Relaxed point defects in InGaO2 (R-3m)

Each is one defect in a periodic cell, named by the atoms that it adds and removes. Nearby atoms may have rearranged, and its site needn't be the most stable one. Unless it was free, the lattice is the bulk crystal's, which may come from another functional.

One interstitial F atom (FGa16In16O32), relaxed in r2SCAN with the lattice free:
65
Lattice="-6.0255 -3.4788 -6.5154 0 -6.9576 6.5154 -6.0255 3.4788 6.5154" pbc="T T T"
O -6.004 -3.471 -4.292
Ga -9.028 -1.739 -3.249
Ga -6.022 -1.739 -3.249
Ga -3.007 -1.741 -3.2
O -6.031 -5.212 -2.275
O -7.525 -2.623 -2.275
O -4.527 -2.618 -2.253
In -7.525 -7.827 0.019
In -4.485 -7.743 0.025
In -3.065 -5.284 0.025
In -8.998 -5.199 0.003
In -6.052 -5.199 0.003
In -10.537 -2.61 0.019
In -7.525 -2.648 0.003
In -4.513 -2.61 0.019
F -1.499 -0.87 0.01
In -8.945 -0.019 0.025
In -6.105 -0.019 0.025
O -1.499 -2.626 2.223
O -3.02 0.008 2.223
O -7.525 -7.81 2.279
O -4.504 -7.819 2.284
O -9.031 -5.219 2.277
O -6.018 -5.219 2.277
O -3.009 -5.231 2.284
O -10.522 -2.618 2.279
O -7.525 -2.609 2.277
O -4.527 -2.618 2.279
O -9.019 0.002 2.284
O -6.031 0.002 2.284
Ga -1.499 -0.87 3.197
Ga -10.531 -6.084 3.284
Ga -7.525 -6.083 3.277
Ga -4.519 -6.084 3.284
Ga -1.499 -6.087 3.316
Ga -12.041 -3.477 3.266
Ga -9.027 -3.482 3.277
Ga -6.023 -3.482 3.277
Ga -3.008 -3.477 3.266
Ga -10.538 -0.873 3.266
Ga -7.525 -0.878 3.284
Ga -4.512 -0.873 3.266
Ga -6.017 1.738 3.316
O -2.994 -1.733 4.24
O -9.025 -6.959 4.287
O -6.024 -6.959 4.287
O -3.024 -6.947 4.324
O -10.535 -4.343 4.287
O -7.525 -4.349 4.283
O -4.514 -4.343 4.287
O -1.499 -4.332 4.262
O -9.035 -1.744 4.287
O -6.015 -1.744 4.287
O -7.525 0.848 4.324
O -4.497 0.861 4.262
In -11.733 -6.778 6.533
In -3.317 -6.778 6.533
In -4.539 -4.265 6.541
In -5.959 -1.805 6.541
In -7.525 0.51 6.533
In -7.525 -4.349 6.554
O -7.525 -4.349 8.849
O -4.521 -4.34 8.8
O -6.015 -1.752 8.8
O -6 -3.468 10.84
